Relaxed point defects in ReIr (Pmma)

Each is one defect in a periodic cell, named by the atoms that it adds and removes. Nearby atoms may have rearranged, and its site needn't be the most stable one. Unless it was free, the lattice is the bulk crystal's, which may come from another functional.

Cu in place of one Re atom (CuIr24Re23), relaxed in r2SCAN:
48
Lattice="0 8.1667 -4.8106 0 8.1667 4.8106 8.7312 0 4.8106" pbc="T T T"
Cu 1.097 8.17 -4.026
Ir 1.096 4.089 -1.588
Ir 1.097 6.804 -1.585
Ir 1.097 9.535 -1.585
Ir 1.096 12.25 -1.589
Re 3.281 5.452 -0.786
Re 3.255 8.169 -0.804
Re 3.281 10.889 -0.786
Re 1.097 2.721 0.792
Re 1.096 5.441 0.791
Re 5.463 5.444 0.793
Re 1.096 8.169 0.793
Re 5.473 8.17 0.784
Re 1.096 10.899 0.791
Re 5.462 10.896 0.793
Re 1.097 13.617 0.792
Ir 3.313 1.375 1.598
Ir 3.283 4.086 1.604
Ir 3.283 6.809 1.589
Ir 7.612 6.797 1.598
Ir 3.283 9.531 1.588
Ir 7.612 9.542 1.598
Ir 3.283 12.254 1.604
Ir 3.313 14.964 1.598
Ir 5.484 1.362 3.215
Ir 5.462 4.086 3.218
Ir 1.097 6.796 3.194
Ir 5.44 6.811 3.215
Ir 1.097 9.543 3.193
Ir 5.441 9.529 3.215
Ir 5.461 12.253 3.219
Ir 5.485 14.978 3.215
Re 7.657 2.718 4.032
Re 3.267 5.454 4.033
Re 7.642 5.451 4.024
Re 3.297 8.171 4.038
Re 7.671 8.169 4.006
Re 3.267 10.884 4.032
Re 7.642 10.889 4.024
Re 7.657 13.621 4.033
Re 5.462 5.444 5.604
Re 5.451 8.17 5.594
Re 5.462 10.895 5.604
Ir 7.641 4.086 6.414
Ir 7.641 6.809 6.399
Ir 7.641 9.53 6.399
Ir 7.641 12.253 6.415
Re 7.628 8.17 8.849

Cu in place of one Ir atom (CuIr23Re24), relaxed in r2SCAN:
48
Lattice="0 8.1667 -4.8106 0 8.1667 4.8106 8.7312 0 4.8106" pbc="T T T"
Re 1.097 8.171 -4.018
Ir 1.097 4.078 -1.604
Ir 1.096 6.797 -1.612
Cu 1.097 9.531 -1.609
Ir 1.096 12.265 -1.612
Re 3.277 5.447 -0.784
Re 3.289 8.187 -0.787
Re 3.289 10.875 -0.787
Re 1.097 2.724 0.793
Re 1.097 5.45 0.783
Re 5.462 5.448 0.788
Re 1.097 8.185 0.774
Re 5.459 8.168 0.787
Re 1.097 10.876 0.774
Re 5.459 10.894 0.788
Re 1.097 13.612 0.782
Ir 3.288 1.364 1.627
Ir 3.273 4.081 1.606
Ir 3.284 6.809 1.603
Ir 7.652 6.814 1.605
Ir 3.283 9.531 1.608
Ir 7.637 9.531 1.627
Ir 3.284 12.253 1.604
Ir 3.273 14.981 1.605
Ir 5.471 1.364 3.216
Ir 5.463 4.086 3.209
Ir 1.097 6.817 3.207
Ir 5.461 6.809 3.209
Ir 1.096 9.531 3.218
Ir 5.454 9.531 3.216
Ir 5.462 12.253 3.209
Ir 5.463 14.976 3.209
Re 7.645 2.725 4.028
Re 3.277 5.448 4.026
Re 7.647 5.447 4.026
Re 3.28 8.171 4.028
Re 7.637 8.188 4.024
Re 3.28 10.891 4.028
Re 7.636 10.874 4.024
Re 7.647 13.615 4.026
Re 5.462 5.447 5.599
Re 5.465 8.169 5.598
Re 5.465 10.893 5.598
Ir 7.652 4.081 6.416
Ir 7.639 6.809 6.414
Ir 7.642 9.531 6.419
Ir 7.64 12.253 6.415
Re 7.644 8.171 8.838
